Relaxed structures: amorphous SiO2/HfO2 with an oxide layer of 75% Ag and 25% Sm

Each slab has the added oxide between SiO2 below and HfO2 above. Learned potentials melted, quenched and relaxed it. DFT then relaxed only its middle, for up to 12 steps.

A slab (Ag6Hf24O102Si24Sm2), relaxed in r2SCAN:
158
Lattice="10.5 0 0 0 10.5 0 0 0 29" pbc="T T F"
O 7.376 3.233 5.135
O 6.539 0.26 5.543
Si 7.037 1.801 5.92
O 9.09 5.178 6.035
O 6.461 5.6 6.089
Si 7.638 4.477 6.176
O 8.537 1.467 6.448
O 4.227 7.091 6.549
O 10.352 9.984 6.505
O 6.605 8.215 6.608
O 0.634 2.072 6.728
O 5.668 2.308 6.66
O 10.481 7.232 6.763
Si 6.073 9.755 6.76
Si 5.798 6.813 6.918
O 4.453 9.65 6.897
Si 9.944 0.983 7.035
O 2.06 8.692 7.03
O 3.15 3.108 7.125
O 0.946 4.693 7.137
Si 10.15 5.696 7.161
Si 0.469 8.68 7.28
Si 3.575 8.362 7.367
Si 1.544 3.213 7.466
O 7.687 3.846 7.674
Si 4.573 2.698 7.786
O 6.627 10.364 8.175
O 5.784 6.479 8.525
O 9.738 0.863 8.635
O 4.537 1.378 8.742
O 5.279 3.87 8.701
O 9.519 5.755 8.654
O 0.088 8.867 8.863
O 3.736 7.984 8.956
O 1.504 2.949 9.054
Si 6.876 3.673 9.059
Si 5.978 0.838 9.307
O 6.953 2.13 9.589
Si 10.417 10.285 9.639
Si 4.639 6.807 9.661
O 1.408 0.355 9.981
O 7.532 4.708 10.126
O 3.553 5.706 10.059
Si 8.962 5.576 10.15
Si 1.574 1.965 10.381
O 5.736 10.471 10.625
O 10.111 4.754 10.909
O 8.718 6.934 10.993
O 5.479 7.204 10.986
O 9.531 10.129 10.959
Ag 3.671 3.922 11.112
O 0.198 2.259 11.193
Ag 1.883 6.495 11.182
O 2.879 2.012 11.283
Ag 2.99 9.899 11.732
Si 10.149 3.549 12
Ag 6.389 4.181 12.242
Si 5.999 10.483 12.23
O 7.513 0.6 12.416
Si 8.967 10.31 12.45
O 0.451 7.313 12.505
Si 9.377 7.286 12.471
O 8.69 3.316 12.584
Si 5.258 7.618 12.552
O 6.102 8.976 12.76
O 4.789 0.76 12.923
O 3.706 7.894 12.855
O 8.842 8.77 13.013
O 0.74 3.966 13.108
O 5.998 6.494 13.515
O 9.75 0.552 13.636
O 8.652 6.297 13.562
Ag 2.608 6.487 13.969
O 5.967 2.97 14.051
Hf 4.312 2.032 14.427
Sm 8.203 2.217 14.397
Si 7.322 6.338 14.502
O 2.37 2.552 14.623
Si 1.208 3.705 14.648
O 7.429 0.022 15.075
O 7.224 4.936 15.322
O 1.74 5.094 15.255
Sm 9.318 9.478 15.431
O 10.321 3.222 15.456
O 7.466 7.591 15.534
O 4.857 0.601 15.681
Si 6.374 0.432 16.221
O 4.42 3.142 16.418
O 6.877 1.961 16.581
O 9.631 0.796 16.716
Hf 6.304 3.942 16.826
Ag 3.151 5.894 16.802
Hf 10.011 2.542 17.348
O 9.374 8.139 17.336
O 5.908 6.127 17.403
O 6.358 9.729 17.353
O 3.145 0.083 17.646
Hf 7.334 7.639 17.589
Hf 3.396 2.018 17.813
O 1.518 2.764 17.771
O 8.28 3.711 17.762
O 1.26 5.486 18.188
Hf 10.309 6.793 18.579
O 3.619 7.782 18.647
O 5.324 4.115 18.686
O 8.404 6.2 18.662
Hf 4.563 9.675 18.659
O 5.015 1.207 19.029
O 6.127 8.021 19.22
Hf 5.201 6.226 19.333
O 10.158 3.002 19.461
Hf 1.412 4.013 19.571
O 0.727 8.156 19.613
O 3.16 2.943 19.713
Hf 8.444 4.259 19.741
O 7.234 2.677 20.205
Hf 5.327 2.818 20.183
O 10.337 5.409 20.317
Hf 2.475 7.982 20.32
O 3.413 9.793 20.336
O 6.747 5.398 20.411
O 3.354 5.92 20.371
O 1.663 4.054 21.978
O 5.157 4.054 21.976
O 8.66 4.059 21.972
O 1.658 9.305 21.974
O 5.166 9.306 21.973
O 8.656 9.307 21.975
O 1.659 1.33 22.174
O 5.162 1.33 22.168
O 8.66 1.335 22.159
O 1.662 6.58 22.17
O 5.16 6.582 22.166
O 8.659 6.582 22.167
Hf 3.409 0.217 22.457
Hf 6.912 0.214 22.457
Hf 10.408 0.217 22.458
Hf 3.411 5.465 22.462
Hf 6.909 5.466 22.457
Hf 10.41 5.468 22.457
Hf 1.66 2.803 23.562
Hf 5.162 2.799 23.559
Hf 8.66 2.801 23.554
Hf 1.66 8.051 23.558
Hf 5.162 8.051 23.557
Hf 8.659 8.052 23.558
O 3.409 4.093 23.936
O 6.909 4.092 23.927
O 10.408 4.095 23.929
O 3.41 9.344 23.926
O 6.909 9.343 23.933
O 10.405 9.344 23.93
O 3.412 1.652 23.985
O 6.915 1.65 23.982
O 10.405 1.653 23.985
O 3.412 6.903 23.985
O 6.909 6.901 23.984
O 10.41 6.903 23.983

A slab (Ag6Hf24O102Si24Sm2), relaxed in r2SCAN:
158
Lattice="10.5 0 0 0 10.5 0 0 0 29" pbc="T T F"
O 6.931 1.698 5.376
O 6.355 4.455 5.605
O 7.755 9.486 5.6
O 8.863 3.273 5.725
O 6.727 7.056 5.875
Si 7.271 3.165 6.02
O 9.401 7.14 5.963
Si 6.895 0.259 6.177
O 0.881 2.665 6.213
O 5.298 10.439 6.18
O 4.234 6.1 6.29
Si 8.002 7.991 6.262
Si 5.842 5.8 6.421
O 1.516 6.285 6.428
O 3.029 1.208 6.798
O 3.01 3.944 6.82
Si 10.006 3.238 6.862
Si 2.876 5.554 7.014
Si 10.464 6.344 6.969
Si 2.219 2.569 7.132
O 10.113 4.796 7.308
Si 4.367 0.51 7.383
O 7.133 3.147 7.633
O 7.339 0.576 7.736
O 8.03 8.326 7.846
O 6.109 5.636 8.008
O 9.803 2.257 8.18
O 5.075 1.674 8.286
O 4.183 9.731 8.345
O 10.271 7.116 8.393
Si 6.678 1.872 8.503
O 2.779 5.827 8.613
O 1.797 2.549 8.711
Si 8.895 7.682 9.051
Si 6.28 6.493 9.383
O 5.935 8.086 9.352
Ag 8.915 0.155 9.498
Si 0.338 2.64 9.459
O 7.892 6.519 9.658
Si 4.667 9.024 9.691
Si 3.462 6.349 10.036
O 6.978 1.733 10.057
O 0.015 4.021 10.115
O 3.48 7.992 10.087
O 5.018 5.844 10.209
O 9.377 8.549 10.325
O 0.169 1.326 10.454
O 5.095 10.248 10.682
Si 6.327 0.707 11.229
O 2.695 5.906 11.397
O 7.504 10.272 11.712
Si 10.009 8.415 11.832
O 0.569 7.23 11.919
Si 0.286 1.004 12.074
Ag 10.444 4.123 12.149
Ag 6.307 3.86 12.206
O 0.106 9.863 12.196
Ag 3.679 1.628 12.31
O 5.794 1.775 12.326
O 6.864 5.87 12.482
O 1.667 1.473 12.634
Si 2.002 6.806 12.574
O 2.797 8.182 12.874
O 9.564 1.568 12.964
O 8.874 8.085 12.962
O 5.345 8.009 13.348
Si 6.182 6.65 13.682
Sm 8.27 10.481 13.798
O 1.771 5.928 13.932
Ag 8.36 3.341 14.031
Si 3.944 8.612 13.977
O 4.166 10.231 14.207
O 0.107 3.905 14.274
Ag 2.096 2.763 14.369
O 5.1 5.638 14.443
Si 8.883 7.532 14.539
O 7.327 7.173 14.78
Si 0.623 5.287 14.925
O 9.889 6.34 14.908
O 6.803 0.828 15.108
O 4.173 3.148 15.285
O 9.409 8.908 15.317
Si 5.275 4.397 15.412
O 3.536 8.029 15.371
O 6.761 3.793 15.498
Hf 4.961 0.943 15.594
O 0.954 4.885 16.469
O 5.034 4.771 17.015
O 3.305 1.041 17.05
O 5.399 10.063 17.09
O 8.643 2.293 17.347
O 1.362 7.422 17.257
Hf 10.184 8.578 17.308
O 5.407 2.24 17.381
Hf 3.49 3.223 17.44
O 8.651 4.808 17.357
O 8.426 7.442 17.367
Sm 3.242 8.823 17.361
O 1.561 2.65 17.504
Hf 7.009 3.586 17.587
O 5.262 7.524 17.552
Hf 10.277 3.581 17.679
O 8.722 9.938 17.787
O 0.982 10.04 17.81
Hf 6.888 8.778 17.862
O 3.132 4.96 18.575
Hf 1.825 1.012 18.804
Hf 4.946 6.114 18.83
Hf 5.034 0.821 18.889
Hf 8.482 1.025 18.943
Hf 8.55 6.147 18.901
Hf 1.557 6.242 18.859
O 6.721 5.032 18.999
O 10.457 4.923 19.133
O 10.347 2.014 19.299
O 6.939 2.333 19.344
O 3.517 2.373 19.326
O 3.271 7.394 19.338
O 10.258 7.557 19.277
O 3.401 10.252 19.275
O 6.742 10.252 19.261
O 6.945 7.522 19.434
O 1.607 1.112 21.012
O 5.11 1.113 21.012
O 8.606 1.106 21.009
O 1.602 6.361 21.01
O 5.108 6.363 21.007
O 8.611 6.356 21.008
O 1.608 3.637 21.201
O 5.107 3.639 21.198
O 8.607 3.632 21.204
O 1.608 8.887 21.202
O 5.107 8.889 21.199
O 8.609 8.883 21.201
Hf 3.357 2.522 21.493
Hf 6.856 2.519 21.494
Hf 10.358 2.518 21.493
Hf 3.356 7.773 21.491
Hf 6.857 7.77 21.489
Hf 10.357 7.767 21.494
Hf 1.607 5.105 22.592
Hf 5.108 5.106 22.589
Hf 8.608 5.104 22.593
Hf 1.608 10.354 22.594
Hf 5.109 10.355 22.593
Hf 8.608 10.352 22.593
O 3.358 1.146 22.964
O 6.858 1.146 22.968
O 10.355 1.144 22.964
O 3.358 3.956 23.019
O 6.854 3.956 23.019
O 10.359 3.953 23.019
O 3.356 6.397 22.96
O 6.857 6.397 22.96
O 10.355 6.394 22.969
O 3.359 9.204 23.02
O 6.856 9.204 23.016
O 10.358 9.203 23.02

A slab (Ag6Hf24O102Si24Sm2), relaxed in r2SCAN:
158
Lattice="10.5 0 0 0 10.5 0 0 0 29" pbc="T T F"
O 0.493 5.216 5.42
O 2.573 7.153 5.608
O 10.473 7.84 5.863
O 10.097 2.412 6.024
Si 1.056 6.641 6.046
O 5.292 7.533 6.128
O 3.752 9.564 6.16
O 7.954 8.522 6.273
Si 0.107 3.94 6.412
O 7.368 5.939 6.488
Si 3.743 7.962 6.46
O 5.491 1.182 6.627
Si 6.806 7.455 6.743
Si 9.496 8.738 6.815
O 10.063 10.273 6.75
O 2.925 1.389 6.899
Si 4.159 0.345 7.052
Si 9.605 1.288 7.132
O 1.523 3.655 7.116
O 8.011 1.134 7.16
O 6.892 3.44 7.28
O 9.396 4.462 7.35
Si 7.82 4.749 7.513
Si 6.64 1.864 7.558
O 1.114 6.364 7.638
Si 2.595 2.684 7.79
O 3.295 7.754 8.025
O 3.906 3.559 8.109
O 6.683 7.696 8.355
O 9.544 8.254 8.377
O 10.08 1.79 8.626
O 5.128 5.672 8.577
O 4.412 10.347 8.589
Si 2.109 6.927 8.77
O 7.615 5.301 9.032
O 6.284 1.548 9.123
O 2.072 2.208 9.226
Si 4.027 4.717 9.23
Si 6.416 6.373 9.24
O 2.697 5.603 9.465
Si 0.69 1.467 9.749
Si 10.446 8.749 9.705
Si 5.331 0.374 9.798
O 1.303 7.874 9.769
O 0.504 10.313 9.833
O 6.231 9.785 10.613
O 4.381 4.172 10.741
Ag 7.446 2.653 10.756
O 6.349 6.557 10.819
O 9.524 8.423 10.993
O 0.271 2.227 11.096
O 4.701 1.008 11.163
O 8.017 4.418 11.759
Ag 9.04 0.199 11.88
Si 7.099 5.681 12
Si 5.822 0.093 12.052
Si 4.18 4.638 12.316
O 2.905 5.657 12.375
O 0.327 6.64 12.395
Si 9.559 7.646 12.477
O 7.066 0.903 12.596
Si 0.58 2.602 12.688
O 8.115 6.821 12.655
O 5.711 5.115 12.787
O 2.014 1.891 12.949
O 0.773 4.193 13.024
O 5.112 9.641 13.12
Si 1.429 5.701 13.157
O 9.89 1.904 13.495
O 3.893 3.583 13.543
O 9.614 8.776 13.604
Ag 7.661 2.944 13.664
Si 2.992 2.317 14.184
Ag 6.899 8.133 14.28
O 2.809 9.088 14.298
O 4.008 1.085 14.431
Si 4.141 9.984 14.419
O 5.086 6.824 14.457
O 1.702 6.314 14.628
Sm 9.524 0.243 15.127
O 6.063 3.076 15.23
Hf 5.426 4.955 15.326
Hf 3.45 7.407 15.318
O 2.13 2.641 15.482
Ag 9.061 4.258 15.636
Ag 9.265 7.283 15.59
O 4.843 9.335 15.732
O 7.82 9.485 15.811
O 7.289 5.718 15.896
O 8.368 1.883 16.015
O 3.679 5.455 16.107
O 0.536 0.32 16.791
Hf 6.791 2.399 17.036
O 0.134 3.901 17.163
O 2.803 7.864 17.213
Hf 6.444 9.206 17.157
Sm 1.699 5.607 17.338
O 5.423 7.413 17.349
O 0.238 7.653 17.275
Hf 1.418 2.185 17.414
O 5.72 4.32 17.427
O 5.898 0.639 17.502
O 2.791 0.73 17.872
Hf 6.921 6.067 17.889
Hf 1.551 9.393 17.897
O 2.79 3.508 18.04
O 7.877 7.975 18.097
O 7.992 3.064 18.457
O 8.521 5.673 18.921
Hf 4.413 0.459 19.015
Hf 9.652 3.907 18.998
Hf 4.35 4.194 18.993
O 3.156 5.881 19.049
Hf 9.669 7.436 18.971
Hf 4.141 7.592 18.989
O 0.5 2.391 19.302
O 3.065 9.27 19.315
O 5.619 9.275 19.277
O 5.196 2.328 19.386
O 0.413 5.773 19.375
O 0.326 9.123 19.412
O 5.654 5.885 19.484
O 4.432 0.546 21.09
O 9.682 0.543 21.086
O 4.432 4.05 21.092
O 9.683 4.044 21.082
O 4.431 7.546 21.093
O 9.681 7.543 21.083
O 1.712 0.542 21.29
O 6.961 0.542 21.276
O 1.713 4.041 21.286
O 6.962 4.042 21.277
O 1.712 7.544 21.288
O 6.958 7.54 21.284
Hf 0.599 2.292 21.571
Hf 5.847 2.292 21.567
Hf 0.599 5.792 21.568
Hf 5.844 5.79 21.575
Hf 0.598 9.292 21.571
Hf 5.847 9.292 21.57
Hf 3.186 0.542 22.678
Hf 8.432 0.54 22.668
Hf 3.184 4.042 22.679
Hf 8.435 4.04 22.667
Hf 3.184 7.543 22.68
Hf 8.435 7.539 22.669
O 4.482 2.296 23.044
O 9.73 2.295 23.042
O 9.73 5.79 23.039
O 4.483 9.295 23.048
O 9.731 9.289 23.042
O 2.039 2.293 23.103
O 7.288 2.29 23.091
O 2.038 5.793 23.099
O 4.481 5.793 23.054
O 7.289 5.788 23.097
O 2.04 9.293 23.102
O 7.29 9.293 23.092

A slab (Ag6Hf24O102Si24Sm2), relaxed in r2SCAN:
158
Lattice="10.5 0 0 0 10.5 0 0 0 29" pbc="T T F"
O 1.396 0.926 5.372
O 4.021 1.155 5.414
O 2.792 8.955 5.419
O 6.609 2.054 5.568
O 0.823 3.657 5.678
Si 2.76 0.124 5.832
O 9.337 1.757 5.819
O 4.731 3.863 5.942
O 4.261 6.503 5.869
Si 0.438 2.083 6.062
Si 5.057 2.26 6.1
Si 2.963 7.455 6.25
O 1.676 6.366 6.267
O 9.622 5.495 6.479
Si 7.914 2.068 6.573
Si 0.707 5.04 6.616
Si 5.08 5.308 6.667
O 6.716 5.609 6.68
Si 8.201 5.135 7.249
O 8.079 3.522 7.277
O 2.84 0.066 7.452
O 0.707 1.94 7.644
O 5.08 1.998 7.713
O 3.342 8.028 7.727
O 7.493 1.018 7.763
O 5.368 9.921 8.026
O 1.086 4.467 8.128
O 4.499 5.243 8.197
Si 3.788 9.513 8.22
Si 6.01 0.874 8.442
O 8.447 5.785 8.706
Si 0.792 3.009 8.847
O 9.882 2.761 9.65
O 2.087 2.849 9.775
Si 4.684 5.59 9.778
O 3.489 9.454 9.812
O 6.325 1.062 10.017
O 6.212 6.072 10.021
O 8.341 8.039 9.977
Si 7.856 6.415 10.085
O 3.664 6.786 10.244
O 8.977 0.182 10.34
O 4.13 4.313 10.675
Si 9.531 1.658 10.802
O 4.112 1.681 10.892
Si 3.193 2.999 10.919
Si 3.792 8.265 10.859
Si 8.947 9.174 10.97
O 0.486 1.354 11.405
Si 5.59 1.396 11.425
O 8.48 5.812 11.396
O 5.335 8.329 11.364
O 10.471 8.942 11.585
O 8.64 2.284 11.981
O 2.756 8.515 12.111
O 7.865 9.133 12.219
O 5.684 0.125 12.421
O 6.167 2.581 12.363
O 2.463 2.778 12.379
Si 6.256 9.113 12.435
Si 1.232 9.075 12.619
Si 1.292 1.682 12.737
O 1.592 0.103 13.175
Si 7.603 2.549 13.21
Ag 8.462 6.474 13.363
O 0.409 2.486 13.836
O 1.065 8.05 13.85
O 7.696 4.003 13.923
O 5.914 8.545 13.904
O 7.631 1.31 14.297
Ag 5.746 4.815 14.417
Sm 3.411 7.991 14.707
O 3.988 0.26 14.961
O 3.654 5.746 15.092
Si 0.596 2.783 15.431
Sm 6.087 0.098 15.52
Ag 6.796 7.24 15.481
Ag 10.327 7.628 15.521
Ag 9.209 0.501 15.746
O 1.732 3.937 15.664
Ag 8.625 5.07 15.653
O 4.433 3.313 15.894
O 1.068 1.342 15.964
Si 3.26 4.442 16
O 9.636 3.004 16.101
O 4.985 8.51 16.204
O 1.925 9.066 16.189
Hf 2.737 0.445 16.366
O 6.103 1.47 17.382
O 3.435 4.683 17.628
O 9.793 5.072 17.677
O 6.991 7.023 17.671
O 10.329 7.532 17.744
O 9.836 10.031 17.695
O 6.823 9.573 17.8
O 3.2 1.831 17.88
O 6.864 4.115 17.903
O 3.205 7.296 17.919
Hf 5.002 3.12 17.972
O 3.434 9.81 18.002
Hf 8.965 3.308 18.084
Hf 5.03 8.332 18.165
Hf 1.606 8.526 18.18
Hf 8.505 8.406 18.279
O 0.125 2.329 18.654
Hf 6.677 0.571 19.241
O 8.27 1.718 19.248
Hf 6.841 5.653 19.307
Hf 10.072 0.641 19.363
Hf 3.209 5.781 19.359
Hf 10.357 5.912 19.395
Hf 3.468 0.657 19.471
O 5.153 6.869 19.515
O 5.095 1.818 19.67
O 4.951 4.422 19.741
O 8.54 6.985 19.677
O 1.488 7.167 19.682
O 1.463 10.07 19.657
O 1.521 4.639 19.838
O 5.038 9.722 19.825
O 8.617 4.439 19.857
O 8.44 9.711 19.863
O 3.262 0.404 21.497
O 6.752 0.405 21.498
O 10.252 0.404 21.495
O 3.26 5.653 21.496
O 6.754 5.655 21.496
O 10.257 5.655 21.494
O 3.259 3.123 21.686
O 6.761 3.125 21.688
O 10.257 3.124 21.684
O 3.256 8.375 21.695
O 6.751 8.374 21.697
O 10.253 8.375 21.698
Hf 1.508 4.238 21.973
Hf 5.009 4.241 21.973
Hf 8.508 4.239 21.974
Hf 1.504 9.486 21.979
Hf 5.004 9.491 21.984
Hf 8.501 9.488 21.981
Hf 3.257 1.652 23.079
Hf 6.757 1.653 23.081
Hf 10.255 1.652 23.078
Hf 3.255 6.899 23.084
Hf 6.751 6.899 23.085
Hf 10.253 6.898 23.084
O 1.505 0.352 23.451
O 5.005 0.356 23.46
O 8.502 0.353 23.454
O 1.506 2.794 23.497
O 5.007 2.799 23.499
O 8.509 2.797 23.503
O 1.504 5.599 23.451
O 5.006 5.601 23.454
O 8.505 5.601 23.453
O 1.504 8.042 23.507
O 5.002 8.046 23.513
O 8.501 8.043 23.509

A slab (Ag6Hf24O102Si24Sm2), relaxed in r2SCAN:
158
Lattice="10.5 0 0 0 10.5 0 0 0 29" pbc="T T F"
O 1.267 0.123 5.376
O 2.345 2.781 5.548
O 0.49 7.967 5.48
O 6.557 0.323 5.57
O 9.202 10.196 5.617
O 3.813 0.568 5.688
O 9.549 5.747 5.868
Si 0.176 9.542 5.948
Si 2.338 1.19 6.005
O 1.743 5.409 6.033
O 5.148 8.707 5.977
O 7.135 4.186 6.194
Si 5.132 10.328 6.233
O 4.388 4.452 6.261
Si 0.481 6.482 6.266
O 7.004 6.656 6.289
Si 2.765 4.144 6.403
Si 7.849 10.387 6.501
Si 8.097 5.47 6.569
Si 6.256 7.944 6.908
Si 5.749 4.013 7.084
O 7.51 8.94 7.172
O 1.971 1.234 7.589
O 5.652 2.505 7.638
O 0.181 9.492 7.562
O 7.8 0.941 7.763
O 0.517 6.892 7.84
O 5.297 0.058 7.859
O 2.685 3.723 7.973
O 8.501 5.274 8.145
O 5.387 7.601 8.239
Si 6.307 1.23 8.41
O 5.978 4.854 8.475
Si 0.326 8.301 8.63
Si 2.272 2.344 8.718
Si 7.416 4.954 9.31
O 3.451 1.544 9.537
Ag 3.27 6.209 9.463
O 9.425 8.311 9.465
O 1.531 8.338 9.637
Si 5.406 8.489 9.635
O 6.873 9.147 9.686
O 4.117 9.437 9.741
O 1.307 2.812 9.917
O 6.486 1.362 10.019
O 8.113 3.741 10.095
O 7.181 6.077 10.401
Si 8.334 9.001 10.436
Si 3.484 0.238 10.502
O 8.646 0.028 10.824
O 5.3 7.52 10.934
O 2.057 10.274 11.111
O 2.295 4.956 11.194
Si 1.455 8.773 11.236
Si 7.424 0.972 11.357
Si 1.425 3.497 11.429
Si 8.705 3.665 11.637
O 10.332 3.715 11.71
Si 6.698 6.985 11.65
O 7.932 8.058 11.708
O 4.351 0.597 11.762
O 2.407 7.567 11.758
O 8.104 2.232 12.088
O 0.099 8.77 12.052
Si 2.419 6.089 12.441
O 6.647 0.16 12.53
O 8.113 4.87 12.516
O 2.241 2.728 12.58
Ag 9.678 6.591 12.69
Si 5.105 0.043 13.08
O 3.818 6.228 13.232
O 6.276 6.775 13.195
O 1.198 5.642 13.346
O 4.749 8.959 13.368
Si 4.856 7.369 13.838
Ag 0.662 8.373 14.129
O 4.647 1.107 14.185
Hf 2.88 2.107 14.488
Ag 8.304 4.95 14.6
O 0.753 2.353 14.867
Sm 0.888 4.777 15.416
O 4.746 7.295 15.421
O 2.465 0.516 15.68
O 3.014 3.634 15.738
O 1.201 7.094 15.688
Hf 0.56 0.966 16.194
O 9.479 10.208 16.204
O 9.349 4.655 16.36
Ag 9.613 7.869 16.436
Ag 6.844 7.194 16.503
Sm 3.013 7.323 16.977
O 9.682 2.022 17.494
O 6.982 5.172 17.506
O 7.129 9.229 17.527
O 4.27 1.967 17.645
O 7.134 2.003 17.607
O 1.635 5.213 17.55
O 1.608 9.358 17.555
O 1.7 1.916 17.704
Hf 8.326 0.321 17.783
Hf 8.34 3.704 17.82
Hf 3.207 3.769 17.927
O 4.206 5.604 17.937
O 4.276 8.97 17.896
Hf 3.189 0.238 18.033
O 9.985 7.275 18.747
O 9.866 0.098 19.123
Hf 5.832 5.376 19.115
Hf 5.884 9.13 19.114
Hf 5.721 1.998 19.16
Hf 0.438 2.082 19.23
O 9.857 3.95 19.174
Hf 0.584 5.646 19.188
Hf 0.595 8.933 19.2
O 4.622 3.683 19.437
O 4.632 0.308 19.506
O 7.165 0.28 19.621
O 1.89 3.683 19.625
O 7.163 3.727 19.631
O 1.902 7.261 19.631
O 6.548 7.252 19.579
O 1.902 0.287 19.683
O 0.709 2.005 21.298
O 5.955 2.011 21.303
O 0.701 5.509 21.301
O 5.953 5.505 21.288
O 0.702 8.999 21.303
O 5.956 9 21.296
O 3.233 2.003 21.497
O 8.482 2.007 21.491
O 3.227 5.505 21.49
O 8.48 5.507 21.5
O 3.23 9.003 21.491
O 8.481 9.008 21.504
Hf 2.118 0.253 21.782
Hf 7.369 0.257 21.787
Hf 2.117 3.754 21.781
Hf 7.366 3.757 21.781
Hf 2.112 7.254 21.785
Hf 7.368 7.256 21.782
Hf 4.701 2.004 22.886
Hf 9.953 2.007 22.88
Hf 4.703 5.504 22.873
Hf 9.951 5.506 22.889
Hf 4.702 9.002 22.879
Hf 9.953 9.005 22.89
O 5.994 7.251 23.249
O 0.746 0.256 23.253
O 3.555 0.252 23.31
O 5.995 0.254 23.254
O 8.806 0.263 23.315
O 0.746 3.758 23.253
O 3.555 3.756 23.307
O 5.995 3.761 23.254
O 8.804 3.755 23.31
O 0.745 7.257 23.263
O 3.554 7.254 23.306
O 8.803 7.257 23.315

A slab (Ag6Hf24O102Si24Sm2), relaxed in r2SCAN:
158
Lattice="10.5 0 0 0 10.5 0 0 0 29" pbc="T T F"
O 7.506 3.908 5.24
O 5.923 6.235 5.43
O 10.264 2.8 5.518
Si 8.931 3.667 6.027
Si 6.281 4.722 6.002
O 1.143 0.468 6.148
O 4.933 3.802 6.074
O 3.517 6.931 6.059
O 5.306 8.948 6.072
O 2.437 2.69 6.154
O 9.44 5.187 6.337
Si 5.055 7.336 6.296
O 4.754 1.205 6.366
Si 0.943 2.064 6.433
O 1.452 8.335 6.554
Si 3.985 2.627 6.703
O 1.377 5.684 6.879
Si 4.836 10.209 7.031
Si 2.263 7.018 7.062
Si 1.723 9.815 7.133
O 8.547 2.899 7.41
O 6.855 5.044 7.491
O 3.308 9.922 7.458
Si 10.419 5.594 7.558
O 5.298 7.05 7.883
O 0.447 2.175 8.003
O 3.798 2.827 8.307
O 10.167 6.987 8.334
O 5.816 10.239 8.336
Si 6.586 6.3 8.475
O 7.691 7.498 8.54
Si 9.658 3 8.588
O 2.628 7.058 8.643
O 1.031 9.946 8.555
O 10.247 4.505 8.74
Si 9.046 7.43 9.414
O 9.331 8.953 9.728
Si 4.287 2.619 9.836
Si 5.985 0.074 9.945
O 9.078 2.417 9.896
Si 0.311 9.555 9.944
O 5.716 3.369 9.966
O 6.239 5.926 9.983
O 4.716 1.099 10.194
Si 2.29 7.145 10.226
O 7.455 0.596 10.561
O 1.22 8.347 10.581
O 1.789 5.67 10.741
O 5.712 9.19 10.728
O 10.324 0.329 10.846
O 3.227 3.346 10.822
Si 6.272 4.564 10.817
O 9.084 6.544 10.797
Si 8.943 1.233 10.959
O 3.671 7.5 10.955
O 7.795 4.322 11.235
Si 2.21 4.358 11.646
Si 4.579 8.587 11.724
O 0.958 3.363 11.991
Si 8.605 5.52 11.964
O 5.45 4.947 12.171
O 9.112 2.07 12.35
O 3.769 9.744 12.416
O 5.364 7.664 12.846
Si 10.178 3.157 12.988
O 9.602 4.742 12.968
O 2.929 4.931 12.981
O 7.579 6.278 13.006
O 5.052 1.983 13.079
Si 5.935 6.208 13.161
Hf 3.253 0.72 13.72
Ag 6.794 1.038 13.797
Hf 4.446 3.612 13.962
O 1.483 0.027 14.193
Ag 1.906 6.401 14.206
O 2.813 2.623 14.262
O 8.573 0.276 14.542
O 10.37 2.742 14.522
O 5.571 5.55 14.563
Ag 9.637 8.813 14.798
Ag 5.698 9.192 14.967
O 1.088 7.907 15.388
O 3.77 10.486 15.395
O 5.214 3.126 15.713
Ag 1.468 3.601 15.849
Sm 7.678 5.409 15.762
O 7.596 7.7 15.835
Hf 9.354 1.38 15.921
Hf 1.887 9.626 15.923
O 4.006 8.024 16.215
O 8.211 3.082 16.254
Ag 3.44 6.018 16.523
O 0.447 0.326 16.86
O 8.214 0.244 17.246
O 3.035 4.118 17.372
O 9.148 5.283 17.451
Hf 7.699 8.788 17.46
Hf 5 3.307 17.605
O 6.3 4.956 17.581
Si 4.295 8.606 17.714
O 5.698 9.544 17.76
O 2.91 9.507 17.886
Hf 8.342 3.549 18.243
O 9.575 8.674 18.197
O 4.281 1.597 18.409
O 9.63 2.126 18.446
O 6.638 2.439 18.626
O 4.564 7.355 18.719
Hf 9.68 0.167 18.898
O 7.381 7.38 18.87
Hf 6.006 0.604 19.245
O 1.81 2.289 19.163
Sm 9.597 6.591 19.204
Hf 2.654 0.522 19.306
Hf 2.413 4.076 19.295
Hf 6.001 6.049 19.31
O 4.432 4.531 19.669
O 0.775 4.99 19.725
O 7.798 10.197 19.733
O 7.816 4.866 19.798
O 0.893 10.108 19.794
O 4.379 10.103 19.921
O 2.58 0.822 21.444
O 6.081 0.826 21.444
O 9.581 0.821 21.445
O 2.579 6.069 21.428
O 6.077 6.073 21.427
O 9.583 6.07 21.431
O 2.58 3.54 21.628
O 6.082 3.545 21.631
O 9.584 3.54 21.626
O 2.579 8.795 21.635
O 6.081 8.798 21.638
O 9.579 8.794 21.635
Hf 0.832 4.657 21.91
Hf 4.33 4.656 21.909
Hf 7.834 4.656 21.907
Hf 0.83 9.909 21.927
Hf 4.33 9.909 21.926
Hf 7.831 9.91 21.928
Hf 2.581 2.072 23.026
Hf 6.082 2.074 23.026
Hf 9.583 2.074 23.025
Hf 2.579 7.315 23.017
Hf 6.08 7.316 23.017
Hf 9.58 7.318 23.018
O 0.834 0.775 23.402
O 4.332 0.774 23.401
O 7.832 0.777 23.403
O 0.831 3.219 23.444
O 4.33 3.217 23.442
O 7.834 3.219 23.441
O 0.833 6.02 23.387
O 4.329 6.019 23.385
O 7.829 6.022 23.381
O 0.828 8.462 23.448
O 4.328 8.46 23.446
O 7.831 8.462 23.45
